Relaxed structures from a DFT study of these cases, among others:
- the reaction Al(CH3)3* → Al vacancy + Al(CH3)3(g) at a top Al atom (originally bonded to 5 F) on α-AlF3(01-12) at its fivefold site
- the reaction Al* + 3 F* + 3 CH4(g) → Al vacancy + Al(CH3)3(g) + 3 HF(g) at a top Al atom (originally bonded to 5 F) on α-AlF3(01-12) at its fivefold site
- the reaction Al* + 3 F* → Al vacancy + AlF3(g) at a top Al atom (originally bonded to 5 F) on α-AlF3(01-12) at its fivefold site
- the reaction Al(CH3)2* + F* + CH4(g) → Al(CH3)3* + HF(g) at a top Al atom (originally bonded to 5 F) on α-AlF3(01-12) at its fivefold site
- gaseous Al(CH3)3
- the vacancy left by removing a top Al atom (originally bonded to 5 F) and 3 F on α-AlF3(01-12) at its fivefold site
- the reaction Al(CH3)2* + F* + Al(CH3)3(g) → Al(CH3)3* + AlF(CH3)2(g) at a top Al atom (originally bonded to 5 F) on α-AlF3(01-12) at its fivefold site
- the reaction Al* + 3 F* + 2 Al(CH3)3(g) → Al vacancy + 3 AlF(CH3)2(g) at a top Al atom (originally bonded to 5 F) on α-AlF3(01-12) at its fivefold site

They can include metastable forms and reference structures, such as a clean host or a free molecule. Learned potentials proposed many of the starting structures, and made any amorphous part.

A slab (Al48C3F141H9), relaxed in r2SCAN+rVV10 with the first 56 atoms held:
201
Lattice="13.872 0 0 0.5614 13.8607 0 0 0 30" pbc="T T F"
F 6.68 0.451 6
F 13.616 0.451 6.001
F 3.353 3.916 6
F 10.285 3.914 6.001
F 6.958 7.379 6.001
F 13.898 7.383 6
F 3.633 10.847 6
F 10.57 10.849 6
F 1.965 0.369 7.363
F 8.901 0.369 7.363
F 3.991 1.794 7.396
F 10.927 1.794 7.397
F 5.574 3.834 7.363
F 12.509 3.834 7.362
F 0.663 5.26 7.395
F 7.6 5.259 7.396
F 2.246 7.3 7.363
F 9.181 7.299 7.362
F 4.272 8.725 7.396
F 11.207 8.725 7.395
F 5.854 10.765 7.363
F 12.791 10.765 7.363
F 0.944 12.19 7.396
F 7.88 12.19 7.396
Al 0.153 0.141 7.579
Al 7.089 0.141 7.579
Al 3.762 3.606 7.579
Al 10.697 3.606 7.58
Al 0.434 7.072 7.579
Al 7.37 7.071 7.579
Al 4.042 10.536 7.579
Al 10.978 10.537 7.579
Al 3.605 0.18 7.966
Al 10.541 0.18 7.967
Al 0.277 3.646 7.966
Al 7.214 3.645 7.967
Al 3.886 7.111 7.966
Al 10.822 7.111 7.965
Al 0.559 10.576 7.966
Al 7.494 10.576 7.966
F 6.93 1.913 8.076
F 13.866 1.913 8.076
F 2.002 3.298 8.083
F 8.938 3.297 8.086
F 3.603 5.378 8.076
F 10.539 5.378 8.075
F 5.611 6.763 8.085
F 12.546 6.763 8.082
F 7.211 8.843 8.075
F 14.147 8.843 8.077
F 2.283 10.227 8.084
F 9.219 10.228 8.083
F 3.883 12.308 8.076
F 10.819 12.308 8.077
F 5.891 13.693 8.084
F 12.827 13.693 8.084
F 11.072 3.356 9.441
F 0.818 6.808 9.421
F 4.42 10.264 9.418
F 11.365 10.277 9.423
F 1.094 13.737 9.423
F 8.038 13.712 9.411
F 4.093 3.369 9.494
F 7.739 6.818 9.451
F 3.29 0.593 9.617
F 10.196 0.613 9.594
F 6.853 4.076 9.597
F 13.881 4.083 9.614
F 3.592 7.504 9.626
F 10.514 7.572 9.608
F 7.182 10.989 9.616
F 14.111 11.003 9.615
F 7.611 1.994 10.829
F 9.048 4.072 10.771
F 11.25 5.517 10.834
F 5.463 0.579 10.867
F 12.391 0.593 10.863
F 0.676 2.018 10.922
F 5.75 7.52 10.926
F 12.687 7.568 10.863
F 7.886 8.94 10.909
F 0.95 8.956 10.89
F 2.405 11.001 10.871
F 9.353 10.993 10.881
F 4.554 12.397 10.866
F 11.493 12.428 10.883
F 2.118 4.051 11.04
F 4.265 5.462 10.988
Al 0.276 0.278 11.133
Al 7.211 0.266 11.116
Al 0.554 7.212 11.132
Al 4.16 10.663 11.133
Al 11.1 10.678 11.13
Al 10.789 3.788 11.215
Al 7.503 7.195 11.204
Al 3.75 0.26 11.35
Al 10.664 0.313 11.288
Al 3.892 3.723 11.282
Al 7.377 3.737 11.286
Al 0.381 3.758 11.347
Al 10.974 7.208 11.334
Al 0.7 10.681 11.345
Al 7.63 10.663 11.344
Al 4.031 7.203 11.369
F 3.5 2 11.64
F 10.41 2.03 11.595
F 5.642 3.385 11.63
F 12.537 3.402 11.572
F 7.117 5.482 11.622
F 14.019 5.523 11.62
F 2.261 6.899 11.618
F 9.237 6.886 11.615
F 3.762 8.976 11.595
F 10.727 8.989 11.636
F 5.875 10.352 11.617
F 12.814 10.371 11.622
F 7.388 12.43 11.6
F 14.314 12.441 11.618
F 2.546 13.8 11.613
F 9.494 13.802 11.612
F 10.495 4.211 12.839
F 6.938 0.73 12.857
F 13.797 0.72 12.879
F 14.106 7.67 12.881
F 3.836 11.123 12.87
F 10.806 11.196 12.885
F 7.888 3.388 12.981
F 3.623 4.084 13.042
F 7.25 7.644 12.954
F 11.048 0.066 13.054
F 0.607 3.512 13.146
F 4.414 6.996 13.077
F 11.433 6.974 13.06
F 1.087 10.409 13.074
F 8.036 10.405 13.056
F 4.732 13.795 13.052
F 5.816 4.222 14.221
F 7.936 5.574 14.228
F 2.124 0.639 14.305
F 4.298 2.071 14.328
F 9.425 7.679 14.321
F 8.114 12.529 14.319
H 10.928 5.115 14.447
F 2.395 7.619 14.413
F 4.559 9.091 14.432
F 6.001 11.052 14.419
F 12.949 11.079 14.386
F 1.255 12.528 14.435
Al 0.407 0.397 14.504
Al 7.268 0.396 14.514
F 0.951 5.607 14.468
Al 0.683 7.358 14.512
F 11.521 9.1 14.473
Al 4.258 10.812 14.516
Al 11.224 10.839 14.51
Al 7.451 3.873 14.642
F 9.039 0.508 14.69
Al 7.668 7.308 14.671
Al 10.861 0.343 14.779
Al 4.136 3.824 14.838
Al 3.882 0.411 14.879
Al 0.71 3.806 14.896
Al 4.188 7.319 14.909
Al 11.114 7.323 14.854
Al 0.852 10.791 14.905
Al 7.753 10.799 14.865
F 7.159 2.087 14.976
F 3.799 5.585 15.049
F 12.634 0.026 15.085
F 0.268 2.029 15.133
F 5.972 7.002 15.086
F 12.916 7.072 15.142
F 0.507 9.007 15.129
F 7.481 9.04 15.105
F 2.63 10.483 15.118
F 9.602 10.559 15.072
F 4.121 12.454 15.107
F 5.683 0.074 15.154
F 2.364 3.522 15.223
F 11.136 12.495 15.25
F 10.987 1.875 15.374
C 10.806 5.388 15.505
H 9.994 4.683 15.734
H 11.689 5.014 16.028
F 8.187 3.999 16.128
F 13.589 4.25 16.138
F 3.458 0.752 16.449
F 4.751 3.573 16.372
F 8.248 6.904 16.356
F 3.871 7.771 16.485
F 0.479 11.193 16.482
F 7.566 11.263 16.459
H 11.842 8.549 16.804
H 10.149 9.101 16.788
C 10.802 8.241 16.944
Al 9.846 6.415 16.97
H 10.796 8.087 18.035
H 9.176 4.617 18.6
C 9.77 5.53 18.671
H 10.764 5.251 19.031
H 9.313 6.159 19.439

A slab (Al48C3F141H9), relaxed in r2SCAN+rVV10 with the first 56 atoms held:
201
Lattice="13.872 0 0 0.5614 13.8607 0 0 0 30" pbc="T T F"
F 6.68 0.451 6
F 13.616 0.451 6.001
F 3.353 3.916 6
F 10.285 3.914 6.001
F 6.958 7.379 6.001
F 13.898 7.383 6
F 3.633 10.847 6
F 10.57 10.849 6
F 1.965 0.369 7.363
F 8.901 0.369 7.363
F 3.991 1.794 7.396
F 10.927 1.794 7.397
F 5.574 3.834 7.363
F 12.509 3.834 7.362
F 0.663 5.26 7.395
F 7.6 5.259 7.396
F 2.246 7.3 7.363
F 9.181 7.299 7.362
F 4.272 8.725 7.396
F 11.207 8.725 7.395
F 5.854 10.765 7.363
F 12.791 10.765 7.363
F 0.944 12.19 7.396
F 7.88 12.19 7.396
Al 0.153 0.141 7.579
Al 7.089 0.141 7.579
Al 3.762 3.606 7.579
Al 10.697 3.606 7.58
Al 0.434 7.072 7.579
Al 7.37 7.071 7.579
Al 4.042 10.536 7.579
Al 10.978 10.537 7.579
Al 3.605 0.18 7.966
Al 10.541 0.18 7.967
Al 0.277 3.646 7.966
Al 7.214 3.645 7.967
Al 3.886 7.111 7.966
Al 10.822 7.111 7.965
Al 0.559 10.576 7.966
Al 7.494 10.576 7.966
F 6.93 1.913 8.076
F 13.866 1.913 8.076
F 2.002 3.298 8.083
F 8.938 3.297 8.086
F 3.603 5.378 8.076
F 10.539 5.378 8.075
F 5.611 6.763 8.085
F 12.546 6.763 8.082
F 7.211 8.843 8.075
F 14.147 8.843 8.077
F 2.283 10.227 8.084
F 9.219 10.228 8.083
F 3.883 12.308 8.076
F 10.819 12.308 8.077
F 5.891 13.693 8.084
F 12.827 13.693 8.084
F 11.071 3.356 9.441
F 0.818 6.808 9.422
F 4.42 10.263 9.417
F 11.364 10.277 9.424
F 1.094 13.738 9.423
F 8.039 13.712 9.41
F 4.093 3.368 9.493
F 7.739 6.818 9.452
F 3.29 0.593 9.617
F 10.196 0.613 9.594
F 6.853 4.076 9.597
F 13.881 4.083 9.614
F 3.591 7.504 9.626
F 10.514 7.572 9.608
F 7.182 10.989 9.616
F 14.111 11.002 9.615
F 7.611 1.994 10.829
F 9.048 4.072 10.771
F 11.25 5.517 10.833
F 5.463 0.579 10.866
F 12.391 0.594 10.863
F 0.676 2.018 10.922
F 5.75 7.52 10.927
F 12.687 7.568 10.863
F 7.887 8.94 10.911
F 0.951 8.956 10.892
F 2.406 11 10.87
F 9.353 10.994 10.883
F 4.554 12.396 10.865
F 11.493 12.428 10.883
F 2.118 4.051 11.04
F 4.265 5.461 10.985
Al 0.276 0.278 11.133
Al 7.211 0.266 11.116
Al 0.554 7.212 11.132
Al 4.16 10.662 11.132
Al 11.1 10.678 11.131
Al 10.789 3.788 11.215
Al 7.502 7.195 11.206
Al 3.751 0.259 11.349
Al 10.664 0.313 11.287
Al 3.892 3.723 11.281
Al 7.377 3.737 11.287
Al 0.381 3.758 11.347
Al 10.974 7.208 11.334
Al 0.7 10.681 11.345
Al 7.629 10.664 11.345
Al 4.031 7.202 11.369
F 3.5 2 11.64
F 10.41 2.03 11.595
F 5.642 3.385 11.631
F 12.537 3.402 11.571
F 7.117 5.482 11.622
F 14.019 5.523 11.621
F 2.261 6.898 11.618
F 9.237 6.886 11.616
F 3.763 8.975 11.595
F 10.728 8.989 11.636
F 5.875 10.352 11.617
F 12.815 10.371 11.623
F 7.387 12.431 11.599
F 14.314 12.441 11.618
F 2.546 13.8 11.612
F 9.494 13.802 11.612
F 10.496 4.212 12.839
F 6.938 0.731 12.857
F 13.797 0.72 12.879
F 14.106 7.669 12.882
F 3.835 11.122 12.869
F 10.807 11.197 12.886
F 7.888 3.389 12.982
F 3.623 4.083 13.041
F 7.25 7.644 12.955
F 11.049 0.066 13.053
F 0.606 3.512 13.146
F 4.414 6.99 13.076
F 11.432 6.973 13.06
F 1.086 10.411 13.075
F 8.036 10.405 13.057
F 4.734 13.794 13.05
F 5.815 4.223 14.222
F 7.935 5.576 14.23
F 2.124 0.642 14.297
F 4.296 2.07 14.328
F 9.425 7.681 14.322
F 8.114 12.529 14.32
F 2.395 7.619 14.411
F 4.558 9.087 14.425
F 5.999 11.048 14.419
F 12.949 11.079 14.393
F 1.257 12.529 14.439
Al 0.408 0.398 14.504
Al 7.268 0.396 14.514
H 10.922 5.115 14.45
F 0.952 5.608 14.47
Al 0.683 7.358 14.512
F 11.52 9.101 14.47
Al 4.257 10.808 14.515
Al 11.223 10.84 14.512
Al 7.45 3.873 14.643
F 9.039 0.51 14.684
Al 7.668 7.31 14.672
Al 10.861 0.345 14.778
Al 4.135 3.823 14.837
Al 3.88 0.409 14.875
Al 0.71 3.806 14.896
Al 4.187 7.317 14.907
Al 11.114 7.324 14.853
Al 0.853 10.791 14.907
Al 7.753 10.8 14.868
F 7.159 2.087 14.975
F 12.634 0.028 15.083
F 0.271 2.028 15.135
F 3.798 5.584 15.051
F 5.972 7.002 15.086
F 12.916 7.071 15.142
F 0.507 9.007 15.13
F 7.484 9.041 15.109
F 2.631 10.478 15.119
F 9.602 10.561 15.078
F 4.118 12.452 15.099
F 5.682 0.074 15.152
F 2.363 3.52 15.223
F 11.135 12.498 15.25
F 10.987 1.876 15.375
C 10.803 5.391 15.508
H 9.988 4.689 15.739
H 11.686 5.014 16.029
F 8.185 3.999 16.13
F 13.586 4.249 16.136
F 3.452 0.744 16.446
F 4.749 3.568 16.37
F 8.247 6.906 16.358
F 3.873 7.772 16.483
F 0.483 11.192 16.486
F 7.564 11.267 16.461
H 11.841 8.561 16.779
H 10.146 9.101 16.815
C 10.808 8.244 16.946
Al 9.847 6.422 16.972
H 10.836 8.079 18.035
H 9.181 4.631 18.614
C 9.776 5.544 18.677
H 10.772 5.264 19.032
H 9.324 6.176 19.445

A slab (Al48C3F141H9), relaxed in r2SCAN+rVV10 with the first 56 atoms held:
201
Lattice="13.872 0 0 0.5614 13.8607 0 0 0 30" pbc="T T F"
F 6.68 0.451 6
F 13.616 0.451 6.001
F 3.353 3.916 6
F 10.285 3.914 6.001
F 6.958 7.379 6.001
F 13.898 7.383 6
F 3.633 10.847 6
F 10.57 10.849 6
F 1.965 0.369 7.363
F 8.901 0.369 7.363
F 3.991 1.794 7.396
F 10.927 1.794 7.397
F 5.574 3.834 7.363
F 12.509 3.834 7.362
F 0.663 5.26 7.395
F 7.6 5.259 7.396
F 2.246 7.3 7.363
F 9.181 7.299 7.362
F 4.272 8.725 7.396
F 11.207 8.725 7.395
F 5.854 10.765 7.363
F 12.791 10.765 7.363
F 0.944 12.19 7.396
F 7.88 12.19 7.396
Al 0.153 0.141 7.579
Al 7.089 0.141 7.579
Al 3.762 3.606 7.579
Al 10.697 3.606 7.58
Al 0.434 7.072 7.579
Al 7.37 7.071 7.579
Al 4.042 10.536 7.579
Al 10.978 10.537 7.579
Al 3.605 0.18 7.966
Al 10.541 0.18 7.967
Al 0.277 3.646 7.966
Al 7.214 3.645 7.967
Al 3.886 7.111 7.966
Al 10.822 7.111 7.965
Al 0.559 10.576 7.966
Al 7.494 10.576 7.966
F 6.93 1.913 8.076
F 13.866 1.913 8.076
F 2.002 3.298 8.083
F 8.938 3.297 8.086
F 3.603 5.378 8.076
F 10.539 5.378 8.075
F 5.611 6.763 8.085
F 12.546 6.763 8.082
F 7.211 8.843 8.075
F 14.147 8.843 8.077
F 2.283 10.227 8.084
F 9.219 10.228 8.083
F 3.883 12.308 8.076
F 10.819 12.308 8.077
F 5.891 13.693 8.084
F 12.827 13.693 8.084
F 4.13 3.335 9.44
F 7.74 6.796 9.409
F 4.42 10.268 9.419
F 11.343 10.311 9.444
F 1.106 13.727 9.42
F 8.037 13.736 9.42
F 11.053 3.356 9.463
F 0.787 6.816 9.462
F 3.301 0.612 9.62
F 10.214 0.589 9.608
F 6.852 4.08 9.601
F 13.868 4.081 9.61
F 3.576 7.529 9.616
F 10.533 7.511 9.614
F 7.183 11.023 9.606
F 14.131 10.993 9.619
F 9.041 4.087 10.832
F 7.87 8.959 10.835
F 5.47 0.612 10.877
F 12.405 0.588 10.886
F 0.691 2.004 10.873
F 7.608 2.026 10.871
F 4.292 5.466 10.894
F 11.226 5.482 10.874
F 5.734 7.536 10.855
F 0.962 8.934 10.914
F 2.415 10.993 10.871
F 9.343 11.035 10.934
F 4.562 12.416 10.882
F 11.503 12.426 10.916
F 2.139 4.04 10.976
F 12.68 7.535 11.005
Al 0.285 0.266 11.129
Al 7.223 0.28 11.128
Al 7.485 7.221 11.115
Al 4.156 10.669 11.132
Al 3.902 3.736 11.156
Al 0.562 7.199 11.215
Al 11.095 10.676 11.202
Al 3.763 0.278 11.348
Al 10.678 0.29 11.32
Al 0.388 3.733 11.325
Al 7.371 3.772 11.295
Al 10.792 3.768 11.272
Al 4.033 7.208 11.348
Al 7.626 10.682 11.329
Al 10.945 7.18 11.37
Al 0.7 10.659 11.357
F 10.636 8.968 11.519
F 3.521 2.041 11.647
F 10.407 2.007 11.596
F 5.626 3.42 11.64
F 12.551 3.379 11.594
F 7.074 5.52 11.607
F 14.049 5.48 11.642
F 2.303 6.85 11.606
F 9.173 6.884 11.585
F 3.777 8.97 11.624
F 12.825 10.348 11.608
F 5.868 10.357 11.591
F 14.338 12.435 11.618
F 7.363 12.452 11.604
F 2.572 13.821 11.624
F 9.492 13.808 11.63
F 13.858 0.738 12.876
F 6.945 0.776 12.868
F 10.496 4.112 12.917
F 3.665 4.205 12.936
F 7.167 7.704 12.851
F 3.855 11.152 12.873
F 7.772 3.519 13.044
F 0.392 7.626 12.968
F 7.955 10.345 13.033
F 10.877 11.207 12.954
F 4.202 0.018 13.076
F 11.08 0.072 13.096
F 0.698 3.387 13.091
F 11.219 6.798 13.085
F 4.473 6.921 13.062
F 1.13 10.399 13.066
F 11.594 9.039 13.694
F 8.055 12.519 14.235
F 0.978 5.512 14.293
F 1.355 12.507 14.344
F 2.187 0.655 14.364
F 4.335 2.177 14.421
F 7.935 5.669 14.38
F 2.496 7.54 14.4
F 9.336 7.847 14.357
F 4.592 9.082 14.394
F 13.004 10.978 14.445
F 6.001 11.053 14.418
Al 0.455 0.353 14.489
Al 7.341 0.381 14.499
Al 7.641 7.424 14.485
Al 4.277 10.82 14.512
Al 4.047 3.893 14.581
Al 11.281 10.556 14.619
F 9.09 0.378 14.653
Al 0.757 7.306 14.698
Al 0.649 3.812 14.825
Al 7.601 3.897 14.762
F 5.823 4.112 14.767
Al 11.166 7.643 14.76
Al 7.769 10.807 14.847
Al 10.9 0.125 14.857
Al 3.929 0.4 14.898
Al 4.22 7.351 14.894
F 9.527 10.508 14.926
Al 0.881 10.778 14.907
F 7.339 2.077 15.009
F 12.883 7.142 14.957
F 13.275 13.787 15.05
H 12.256 4.016 15.145
F 6.022 7.005 15.073
F 2.692 10.48 15.131
F 4.17 12.479 15.133
F 5.732 0.156 15.151
F 0.332 1.993 15.158
F 2.388 3.55 15.162
F 3.894 5.524 15.164
F 0.625 9.022 15.156
F 7.395 9.033 15.169
F 11.184 12.316 15.326
F 10.979 1.525 15.733
F 10.693 6.522 15.91
F 11.352 9.236 15.891
C 12.973 4.235 15.964
F 8.342 4.02 16.22
H 12.514 5.197 16.241
F 0.982 6.763 16.414
F 7.565 11.33 16.422
F 3.595 0.869 16.465
F 3.992 7.73 16.5
F 0.64 11.324 16.468
H 12.713 3.483 16.713
Al 0.332 5.495 17.5
H 2.774 4.761 17.636
H 1.778 3.301 17.725
C 1.828 4.355 18.007
H 12.138 6.866 18.097
C 12.849 6.244 18.646
H 1.895 4.372 19.1
H 12.269 5.464 19.147
H 13.297 6.864 19.428
